Relaxed structures from a DFT study of PMe3 adsorbed on bare Cu(111)

They can include metastable forms and reference structures, such as a clean host or a free molecule. Learned potentials proposed many of the starting structures, and made any amorphous part.

A slab (C3Cu64H9P), relaxed in r2SCAN+rVV10 with the first 32 atoms held:
77
Lattice="10.07 0 0 -5.035 8.7209 0 0 0 27" pbc="T T F"
Cu 0 1.454 5
Cu 2.518 1.454 5
Cu 5.035 1.454 5
Cu 7.553 1.454 5
Cu -1.259 3.634 5
Cu 1.259 3.634 5
Cu 3.776 3.634 5
Cu 6.294 3.634 5
Cu -2.518 5.814 5
Cu 0 5.814 5
Cu 2.518 5.814 5
Cu 5.035 5.814 5
Cu -3.776 7.994 5
Cu -1.259 7.994 5
Cu 1.259 7.994 5
Cu 3.776 7.994 5
Cu 1.259 0.727 7.056
Cu 3.776 0.727 7.056
Cu 6.294 0.727 7.056
Cu 8.811 0.727 7.056
Cu 0 2.907 7.056
Cu 2.518 2.907 7.056
Cu 5.035 2.907 7.056
Cu 7.553 2.907 7.056
Cu -1.259 5.087 7.056
Cu 1.259 5.087 7.056
Cu 3.776 5.087 7.056
Cu 6.294 5.087 7.056
Cu -2.518 7.267 7.056
Cu 0 7.267 7.056
Cu 2.518 7.267 7.056
Cu 5.035 7.267 7.056
Cu 2.479 0.021 9.093
Cu 4.998 0.021 9.098
Cu 7.515 0.021 9.101
Cu 10.034 0.02 9.093
Cu 1.22 2.219 9.119
Cu 3.739 2.202 9.094
Cu 6.257 2.202 9.099
Cu 8.776 2.202 9.094
Cu -0.021 4.373 9.12
Cu 2.465 4.374 9.119
Cu 4.998 4.383 9.093
Cu 7.516 4.384 9.092
Cu -1.297 6.56 9.092
Cu 1.222 6.56 9.094
Cu 3.741 6.562 9.094
Cu 6.256 6.562 9.093
Cu -0.063 1.464 11.111
Cu 2.486 1.464 11.111
Cu 4.993 1.478 11.134
Cu 7.501 1.478 11.137
Cu -1.328 3.654 11.112
Cu 3.751 3.656 11.113
Cu 6.247 3.662 11.135
Cu -2.567 5.842 11.124
Cu 4.991 5.842 11.127
Cu -0.052 5.863 11.113
Cu 2.476 5.863 11.11
Cu -3.823 8.018 11.127
Cu -1.306 8.02 11.135
Cu 1.211 8.026 11.137
Cu 3.73 8.021 11.138
Cu 1.213 3.66 11.267
P 1.207 3.664 13.496
H 0.478 1.408 13.981
H 2.24 1.533 13.986
H -1.157 3.834 13.978
H 3.523 4.162 13.985
H -0.383 5.423 13.979
H 2.535 5.625 13.98
C 1.318 2.029 14.299
C -0.268 4.384 14.295
C 2.565 4.581 14.298
H 1.308 2.137 15.387
H -0.172 4.337 15.383
H 2.473 4.524 15.386

A slab (C3Cu64H9P), relaxed in r2SCAN+rVV10 with the first 32 atoms held:
77
Lattice="10.07 0 0 -5.035 8.7209 0 0 0 27" pbc="T T F"
Cu 0 1.454 5
Cu 2.518 1.454 5
Cu 5.035 1.454 5
Cu 7.553 1.454 5
Cu -1.259 3.634 5
Cu 1.259 3.634 5
Cu 3.776 3.634 5
Cu 6.294 3.634 5
Cu -2.518 5.814 5
Cu 0 5.814 5
Cu 2.518 5.814 5
Cu 5.035 5.814 5
Cu -3.776 7.994 5
Cu -1.259 7.994 5
Cu 1.259 7.994 5
Cu 3.776 7.994 5
Cu 1.259 0.727 7.056
Cu 3.776 0.727 7.056
Cu 6.294 0.727 7.056
Cu 8.811 0.727 7.056
Cu 0 2.907 7.056
Cu 2.518 2.907 7.056
Cu 5.035 2.907 7.056
Cu 7.553 2.907 7.056
Cu -1.259 5.087 7.056
Cu 1.259 5.087 7.056
Cu 3.776 5.087 7.056
Cu 6.294 5.087 7.056
Cu -2.518 7.267 7.056
Cu 0 7.267 7.056
Cu 2.518 7.267 7.056
Cu 5.035 7.267 7.056
Cu 2.481 0.018 9.097
Cu 5.001 0.021 9.093
Cu 7.515 0.022 9.097
Cu 10.031 0.02 9.092
Cu 1.221 2.2 9.097
Cu 3.74 2.201 9.1
Cu 6.258 2.199 9.093
Cu 8.773 2.2 9.093
Cu -0.038 4.383 9.095
Cu 2.481 4.383 9.097
Cu 5.001 4.383 9.097
Cu 7.514 4.399 9.118
Cu -1.312 6.555 9.117
Cu 1.222 6.564 9.093
Cu 3.74 6.565 9.093
Cu 6.273 6.553 9.119
Cu -0.047 1.48 11.134
Cu 2.471 1.486 11.132
Cu 4.989 1.48 11.137
Cu 7.506 1.478 11.133
Cu -1.296 3.642 11.112
Cu 6.237 3.642 11.111
Cu 1.217 3.658 11.13
Cu 3.725 3.658 11.132
Cu -0.025 5.842 11.112
Cu 2.471 5.842 11.134
Cu 4.967 5.84 11.113
Cu -3.833 8.04 11.113
Cu -1.294 8.04 11.111
Cu 1.215 8.023 11.133
Cu 3.727 8.023 11.131
Cu -2.563 5.841 11.267
P -2.562 5.844 13.496
H -1.094 3.986 13.985
H 6.051 3.975 13.983
H -0.215 5.518 13.982
H 5.164 5.502 13.985
H -3.452 8.042 13.982
H -1.686 8.046 13.98
C -1.139 5.03 14.299
C 6.091 5.019 14.299
C -2.567 7.484 14.297
H -1.233 5.085 15.387
H 6.186 5.074 15.388
H -2.565 7.377 15.385

A slab (C3Cu64H9P), relaxed in rev-vdW-DF2 with the first 32 atoms held:
77
Lattice="10.204 0 0 -5.102 8.8369 0 0 0 27.3591" pbc="T T F"
Cu 0 1.473 5.066
Cu 2.551 1.473 5.066
Cu 5.102 1.473 5.066
Cu 7.653 1.473 5.066
Cu -1.276 3.682 5.066
Cu 1.276 3.682 5.066
Cu 3.826 3.682 5.066
Cu 6.378 3.682 5.066
Cu -2.551 5.891 5.066
Cu 0 5.891 5.066
Cu 2.551 5.891 5.066
Cu 5.102 5.891 5.066
Cu -3.826 8.1 5.066
Cu -1.276 8.1 5.066
Cu 1.276 8.1 5.066
Cu 3.826 8.1 5.066
Cu 1.276 0.737 7.15
Cu 3.826 0.737 7.15
Cu 6.378 0.737 7.15
Cu 8.928 0.737 7.15
Cu 0 2.946 7.15
Cu 2.551 2.946 7.15
Cu 5.102 2.946 7.15
Cu 7.653 2.946 7.15
Cu -1.276 5.155 7.15
Cu 1.276 5.155 7.15
Cu 3.826 5.155 7.15
Cu 6.378 5.155 7.15
Cu -2.551 7.364 7.15
Cu 0 7.364 7.15
Cu 2.552 7.364 7.15
Cu 5.102 7.364 7.15
Cu 2.515 0.019 9.21
Cu 5.068 0.019 9.217
Cu 7.619 0.02 9.22
Cu 10.171 0.017 9.21
Cu 1.24 2.248 9.24
Cu 3.792 2.229 9.21
Cu 6.344 2.229 9.217
Cu 8.896 2.229 9.211
Cu -0.017 4.428 9.24
Cu 2.499 4.43 9.24
Cu 5.068 4.44 9.21
Cu 7.619 4.44 9.21
Cu -1.311 6.646 9.21
Cu 1.242 6.646 9.211
Cu 3.795 6.647 9.211
Cu 6.343 6.648 9.212
Cu -0.059 1.48 11.254
Cu 2.525 1.48 11.256
Cu 5.065 1.494 11.283
Cu 7.607 1.495 11.286
Cu -1.34 3.698 11.257
Cu 3.808 3.7 11.255
Cu 6.336 3.707 11.283
Cu -2.594 5.916 11.273
Cu -0.046 5.939 11.255
Cu 2.515 5.938 11.255
Cu 5.063 5.916 11.276
Cu -3.868 8.122 11.276
Cu -1.318 8.124 11.283
Cu 1.233 8.13 11.286
Cu 3.786 8.124 11.286
Cu 1.235 3.705 11.429
P 1.229 3.709 13.688
H 0.265 1.529 14.178
H 2.044 1.471 14.188
H 3.597 3.965 14.184
H -1.118 4.121 14.181
H 2.759 5.535 14.181
H -0.178 5.633 14.177
C 1.171 2.063 14.499
C 2.681 4.485 14.499
C -0.17 4.58 14.496
H 1.168 2.176 15.595
H 2.581 4.433 15.595
H -0.075 4.524 15.593

A slab (C3Cu64H9P), relaxed in vdW-DF2 with the first 32 atoms held:
77
Lattice="10.6168 0 0 -5.3084 9.1944 0 0 0 28.4661" pbc="T T F"
Cu 0 1.533 5.271
Cu 2.655 1.533 5.271
Cu 5.308 1.533 5.271
Cu 7.963 1.533 5.271
Cu -1.327 3.831 5.271
Cu 1.327 3.831 5.271
Cu 3.981 3.831 5.271
Cu 6.636 3.831 5.271
Cu -2.655 6.13 5.271
Cu 0 6.13 5.271
Cu 2.655 6.13 5.271
Cu 5.308 6.13 5.271
Cu -3.981 8.428 5.271
Cu -1.327 8.428 5.271
Cu 1.327 8.428 5.271
Cu 3.981 8.428 5.271
Cu 1.327 0.766 7.439
Cu 3.981 0.766 7.439
Cu 6.636 0.766 7.439
Cu 9.289 0.766 7.439
Cu 0 3.065 7.439
Cu 2.655 3.065 7.439
Cu 5.308 3.065 7.439
Cu 7.963 3.065 7.439
Cu -1.327 5.363 7.439
Cu 1.327 5.363 7.439
Cu 3.981 5.363 7.439
Cu 6.636 5.363 7.439
Cu -2.655 7.662 7.439
Cu 0 7.662 7.439
Cu 2.655 7.662 7.439
Cu 5.308 7.662 7.439
Cu 2.627 0.011 9.574
Cu 5.283 0.014 9.587
Cu 7.936 0.015 9.588
Cu 10.594 0.011 9.576
Cu 1.299 2.342 9.63
Cu 3.957 2.313 9.575
Cu 6.611 2.314 9.587
Cu 9.266 2.312 9.577
Cu -0.001 4.598 9.627
Cu 2.602 4.599 9.63
Cu 5.284 4.615 9.575
Cu 7.935 4.616 9.575
Cu -1.356 6.909 9.575
Cu 1.302 6.909 9.577
Cu 3.961 6.911 9.576
Cu 6.609 6.91 9.582
Cu -0.05 1.52 11.706
Cu 2.654 1.518 11.7
Cu 5.29 1.543 11.747
Cu -1.39 3.835 11.701
Cu 3.992 3.839 11.705
Cu 6.609 3.848 11.748
Cu -2.683 6.146 11.736
Cu 5.287 6.146 11.74
Cu -0.035 6.18 11.706
Cu 2.639 6.18 11.702
Cu -4.006 8.439 11.739
Cu -1.355 8.441 11.748
Cu 3.957 8.442 11.749
Cu 7.929 1.544 11.75
Cu 1.3 8.451 11.75
Cu 1.304 3.844 11.976
P 1.3 3.843 14.327
H 0.633 1.543 14.836
H 2.393 1.711 14.832
H -1.093 3.962 14.83
H 3.624 4.412 14.842
H -0.357 5.571 14.841
H 2.601 5.854 14.831
C 1.461 2.183 15.147
C -0.218 4.533 15.148
C 2.656 4.812 15.149
H 1.454 2.29 16.235
H -0.123 4.482 16.236
H 2.563 4.755 16.237

The free adsorbate (C3H9P), relaxed in rev-vdW-DF2:
13
C3H9P
P 0.503 0.378 -0.698
C 1.115 0.561 1.041
H 0.443 0.077 1.768
H 2.115 0.113 1.129
H 1.202 1.627 1.291
C 0.206 -1.45 -0.705
H -0.395 -1.773 0.16
H 1.168 -1.98 -0.689
H -0.318 -1.734 -1.629
C -1.24 0.95 -0.448
H -1.725 0.435 0.398
H -1.824 0.763 -1.36
H -1.25 2.032 -0.258

The free adsorbate (C3H9P), relaxed in vdW-DF2:
13
C3H9P
P 0.508 0.382 -0.704
C 1.128 0.566 1.057
H 0.461 0.087 1.779
H 2.12 0.121 1.141
H 1.213 1.626 1.303
C 0.207 -1.469 -0.712
H -0.389 -1.791 0.147
H 1.164 -1.993 -0.696
H -0.314 -1.749 -1.629
C -1.258 0.96 -0.451
H -1.74 0.451 0.388
H -1.835 0.774 -1.358
H -1.265 2.036 -0.264
